Relaxed structures from a DFT study of Cu on C's site in C (Fd-3m)

They can include metastable forms and reference structures, such as a clean host or a free molecule. Learned potentials proposed many of the starting structures, and made any amorphous part.

A periodic cell (C255Cu, charge -2, net moment 1 μB), relaxed in r2SCAN:
256
Lattice="-7.1201 7.1201 7.1201 7.1201 -7.1201 7.1201 7.1201 7.1201 -7.1201" pbc="T T T"
C 6.235 6.236 -6.235
C 7.121 5.34 -5.339
C 5.339 7.123 -5.339
C 6.232 4.453 -4.451
C 4.452 6.233 -4.451
C 9.789 4.447 -4.446
C 4.446 9.79 -4.446
C 3.579 3.58 -3.556
C 7.119 3.56 -3.56
C 10.676 3.563 -3.558
C 5.345 5.346 -3.56
C 3.558 7.121 -3.56
C 3.561 10.677 -3.558
C 2.683 2.684 -2.683
C 9.788 2.67 -2.669
C 4.459 4.46 -2.673
C 8.008 4.45 -2.671
C 6.232 6.233 -2.672
C 4.449 8.01 -2.671
C 2.669 9.789 -2.669
C 10.677 1.782 -1.779
C 5.341 3.56 -1.782
C 8.898 3.559 -1.781
C 3.559 5.342 -1.782
C 7.119 5.34 -1.782
C 5.338 7.12 -1.782
C 3.558 8.899 -1.781
C 1.781 10.678 -1.779
C 2.706 0.86 -0.858
C 6.231 0.888 -0.889
C 9.789 0.891 -0.89
C 0.859 2.707 -0.858
C 4.449 2.666 -0.892
C 8.008 2.664 -0.896
C 11.557 2.679 -0.884
C 2.665 4.45 -0.892
C 6.228 4.446 -0.896
C 9.784 4.454 -0.89
C 4.444 6.229 -0.896
C 8.007 6.23 -0.892
C 2.663 8.009 -0.896
C 6.229 8.008 -0.892
C 0.89 9.79 -0.89
C 4.453 9.785 -0.89
C 2.678 11.558 -0.884
C 0.007 0.008 -0.004
C 3.596 0.003 0.036
C 7.121 0 0.001
C 10.679 0.003 0.001
C 1.777 1.778 0.001
C 5.343 1.777 0.003
C 8.899 1.779 -0.001
C 12.433 1.781 0.026
C 7.12 3.548 -0.012
C 0.002 3.597 0.035
C 3.556 3.557 -0.002
C 10.672 3.564 0.003
C 1.775 5.344 0.003
C 5.335 5.336 -0.008
C 8.896 5.337 -0.004
C -0.001 7.122 0.001
C 3.547 7.121 -0.012
C 7.116 7.117 -0.004
C 1.778 8.9 -0.001
C 5.336 8.897 -0.004
C 0.001 10.68 0.001
C 3.563 10.673 0.003
C 1.78 12.435 0.026
C 2.678 -0.895 0.902
C 6.235 -0.891 0.895
C 9.79 -0.887 0.888
C 0.891 0.892 0.889
C 4.47 0.884 0.911
C 8.01 0.889 0.891
C 11.555 0.896 0.904
C -0.896 2.679 0.902
C 2.666 2.667 0.89
C 6.229 2.665 0.887
C 9.785 2.67 0.893
C 4.445 4.446 0.886
C 8.003 4.43 0.87
C 0.883 4.471 0.911
C -0.892 6.236 0.895
C 2.664 6.231 0.887
C 6.221 6.222 0.875
C 0.888 8.011 0.89
C 4.429 8.004 0.87
C -0.888 9.791 0.888
C 2.669 9.786 0.893
C 0.895 11.556 0.904
C 7.122 5.305 1.744
C 5.304 7.123 1.744
C 3.563 -1.783 1.787
C 7.121 -1.779 1.781
C 10.682 -1.776 1.778
C 1.781 -0.001 1.782
C 5.351 0.001 1.792
C 8.899 0 1.781
C -0.002 1.782 1.782
C 3.562 1.778 1.784
C 7.121 1.779 1.781
C 10.671 1.779 1.789
C -1.784 3.564 1.787
C 1.777 3.563 1.784
C 5.336 3.553 1.777
C 8.897 3.557 1.778
C 3.552 5.337 1.777
C 0 5.352 1.792
C -1.78 7.122 1.781
C 1.777 7.122 1.781
C -0.001 8.9 1.781
C 3.555 8.898 1.778
C -1.777 10.683 1.778
C 1.778 10.672 1.788
C 7.979 6.199 2.633
C 6.197 7.98 2.633
C 6.231 -2.67 2.675
C 9.792 -2.663 2.667
C 0.89 -0.889 2.67
C 4.453 -0.89 2.676
C 8.01 -0.89 2.671
C -0.89 0.891 2.67
C 2.669 0.889 2.671
C 6.235 0.889 2.677
C 9.785 0.891 2.675
C 0.888 2.67 2.671
C 4.446 2.666 2.67
C 8.008 2.669 2.67
C 2.665 4.447 2.67
C 6.224 4.438 2.661
C -0.891 4.454 2.676
C 9.786 4.451 2.674
C -2.671 6.232 2.675
C 0.887 6.236 2.677
C 4.437 6.225 2.661
C -0.891 8.012 2.671
C 2.668 8.009 2.67
C -2.664 9.794 2.667
C 0.89 9.786 2.675
C 4.45 9.787 2.674
C 6.984 6.986 3.389
C 7.116 -3.557 3.567
C 1.778 -1.779 3.561
C 5.336 -1.776 3.564
C 8.899 -1.778 3.56
C 0 0.001 3.56
C 3.558 0.002 3.562
C 7.121 0.001 3.563
C -1.78 1.779 3.561
C 1.777 1.778 3.561
C 5.34 1.78 3.562
C 8.897 1.779 3.562
C 0 3.559 3.562
C 3.551 3.552 3.562
C 7.118 3.558 3.558
C -1.777 5.337 3.564
C 1.779 5.341 3.562
C 5.313 5.314 3.559
C 8.897 5.339 3.562
C -3.557 7.117 3.567
C 0 7.122 3.563
C 3.557 7.119 3.558
C -1.779 8.9 3.56
C 1.778 8.898 3.562
C 5.338 8.899 3.562
C 9.788 -0.89 4.449
C 2.665 2.666 4.449
C 6.23 2.67 4.449
C 4.435 4.436 4.445
C 8.011 4.452 4.448
C 2.669 6.231 4.449
C 6.21 6.212 4.416
C 4.45 8.012 4.448
C -0.891 9.789 4.449
C 6.197 -4.413 4.48
C 8.007 -2.669 4.452
C 4.429 -2.649 4.456
C 2.663 -0.884 4.452
C 6.229 -0.888 4.453
C 0.888 0.89 4.45
C 4.449 0.891 4.451
C 8.009 0.89 4.451
C -0.885 2.664 4.452
C -2.65 4.43 4.456
C 0.89 4.45 4.451
C -4.414 6.199 4.48
C -0.889 6.23 4.453
C -2.67 8.009 4.452
C 0.889 8.01 4.451
C 8.893 -3.557 5.343
C 5.304 -3.523 5.338
C 3.547 -1.768 5.339
C 7.116 -1.776 5.343
C 1.776 0.002 5.339
C 5.339 0.002 5.341
C 8.896 0.001 5.338
C 0.001 1.777 5.339
C 3.558 1.78 5.34
C 7.12 1.78 5.339
C -1.769 3.548 5.339
C 1.779 3.56 5.34
C 5.339 3.56 5.338
C -3.524 5.305 5.338
C 0.001 5.34 5.341
C 3.559 5.34 5.338
C 7.127 5.345 5.333
C -1.777 7.117 5.343
C 1.779 7.121 5.339
C 5.343 7.128 5.333
C -3.558 8.894 5.343
C 0 8.897 5.338
C 6.984 -5.169 5.475
C -5.17 6.986 5.474
C 6.21 -6.195 6.249
C 6.221 -2.655 6.239
C 4.444 -0.884 6.232
C 8.007 -0.888 6.231
C 2.668 0.892 6.23
C 6.232 0.892 6.228
C 0.89 2.669 6.23
C 4.452 2.671 6.227
C -0.885 4.446 6.232
C 2.67 4.453 6.227
C 6.235 4.455 6.224
C -6.197 6.212 6.249
C -2.656 6.222 6.239
C 0.891 6.233 6.228
C 4.454 6.236 6.225
C 5.335 -1.771 7.125
C 3.559 0.002 7.119
C 1.779 1.78 7.119
C 5.345 1.78 7.114
C 0.001 3.56 7.119
C 3.561 3.563 7.116
C -1.772 5.336 7.125
C 1.779 5.346 7.115
C 5.344 5.345 7.115
C 4.445 -2.666 8.014
C 2.665 -0.888 8.011
C 0.887 0.888 8.009
C 4.459 0.894 8
C -0.889 2.666 8.011
C 2.672 2.673 8.004
C -2.667 4.446 8.014
C 0.893 4.46 8
C 4.453 4.454 8.007
C 3.556 -1.778 8.904
C 1.773 -0.003 8.897
C -0.004 1.774 8.897
C 3.579 1.777 8.881
C -1.779 3.557 8.904
C 1.776 3.579 8.881
C 2.683 0.903 9.776
C 0.902 2.684 9.777
C 1.886 1.885 10.575
Cu 0.851 0.852 11.609
